Relaxed structures: P63/mmc GaSe(0001) on P21 Te2O5(001)

9 cells of GaSe(0001) on 4 of Te2O5(001), with [2-1-10] along [100]; the film is strained by −4.1% and −4.7% in the plane and +2.1% along its normal. The learned potential PET-MAD placed the film on the substrate, for up to three pairs of terminations. DFT then relaxed up to 6 Å on each side of the interface, with the rest of the substrate held and the rest of the film rigid, and the same atoms of each slab alone.

The strained slab of P63/mmc GaSe(0001) alone (54 Ga and 54 Se atoms), relaxed in r2SCAN+rVV10:
108
Lattice="0 10.7413 0 -9.3615 -5.3706 0 0 0 34.56" pbc="T T F"
Se -6.247 -1.694 6.646
Se -3.127 0.096 6.646
Se -6.248 1.887 6.646
Se -0.007 1.886 6.647
Se -3.127 3.676 6.647
Se -6.248 5.467 6.646
Se -0.007 5.467 6.646
Se -3.127 7.257 6.647
Se -0.006 9.048 6.646
Ga -8.323 -1.695 7.881
Ga -5.203 0.095 7.881
Ga -8.324 1.885 7.881
Ga -2.083 1.885 7.882
Ga -5.204 3.675 7.88
Ga -8.323 5.466 7.881
Ga -2.083 5.466 7.88
Ga -5.204 7.256 7.881
Ga -2.082 9.046 7.881
Ga -8.315 -1.694 10.311
Ga -5.194 0.096 10.311
Ga -8.314 1.886 10.311
Ga -2.074 1.886 10.312
Ga -5.194 3.676 10.311
Ga -8.314 5.467 10.311
Ga -2.073 5.466 10.311
Ga -5.194 7.257 10.311
Ga -2.073 9.047 10.311
Se -9.36 -3.484 11.545
Se -6.239 -1.694 11.545
Se -9.36 0.096 11.545
Se -3.119 0.097 11.545
Se -6.239 1.887 11.545
Se -9.36 3.677 11.545
Se -3.119 3.677 11.545
Se -6.239 5.467 11.545
Se -3.119 7.257 11.545
Se -8.311 -1.692 14.835
Se -5.191 0.099 14.835
Se -8.311 1.889 14.835
Se -2.07 1.889 14.835
Se -5.191 3.679 14.835
Se -8.311 5.469 14.835
Se -2.07 5.469 14.835
Se -5.191 7.26 14.835
Se -2.07 9.05 14.835
Ga -9.355 -3.482 16.066
Ga -6.234 -1.692 16.066
Ga -9.355 0.098 16.066
Ga -3.114 0.098 16.066
Ga -6.234 1.888 16.066
Ga -9.355 3.679 16.066
Ga -3.114 3.679 16.066
Ga -6.234 5.469 16.066
Ga -3.114 7.259 16.066
Ga -9.354 -3.479 18.492
Ga -6.234 -1.689 18.492
Ga -9.354 0.101 18.492
Ga -3.114 0.101 18.492
Ga -6.234 1.891 18.492
Ga -9.354 3.681 18.492
Ga -3.114 3.681 18.492
Ga -6.234 5.472 18.492
Ga -3.114 7.262 18.492
Se -8.31 -1.689 19.726
Se -5.189 0.102 19.726
Se -8.31 1.892 19.726
Se -2.069 1.892 19.726
Se -5.189 3.682 19.726
Se -8.31 5.472 19.726
Se -2.069 5.472 19.726
Se -5.189 7.262 19.726
Se -2.069 9.053 19.726
Se -9.355 -3.482 23.016
Se -6.234 -1.691 23.016
Se -9.355 0.099 23.016
Se -3.114 0.099 23.016
Se -6.234 1.889 23.016
Se -9.355 3.679 23.016
Se -3.114 3.679 23.016
Se -6.234 5.47 23.016
Se -3.114 7.26 23.016
Ga -8.31 -1.692 24.25
Ga -5.189 0.099 24.25
Ga -8.31 1.889 24.25
Ga -2.069 1.889 24.25
Ga -5.189 3.679 24.25
Ga -8.31 5.469 24.25
Ga -2.069 5.469 24.25
Ga -5.189 7.259 24.25
Ga -2.069 9.05 24.25
Ga -8.319 -1.692 26.68
Ga -5.199 0.098 26.68
Ga -8.319 1.888 26.68
Ga -2.078 1.888 26.68
Ga -5.199 3.678 26.68
Ga -8.319 5.469 26.68
Ga -2.078 5.469 26.68
Ga -5.199 7.259 26.68
Ga -2.078 9.049 26.68
Se -6.243 -1.691 27.914
Se -3.123 0.099 27.914
Se -6.243 1.889 27.914
Se -0.002 1.889 27.914
Se -3.123 3.679 27.914
Se -6.243 5.47 27.914
Se -0.002 5.47 27.914
Se -3.123 7.26 27.914
Se -0.002 9.05 27.914
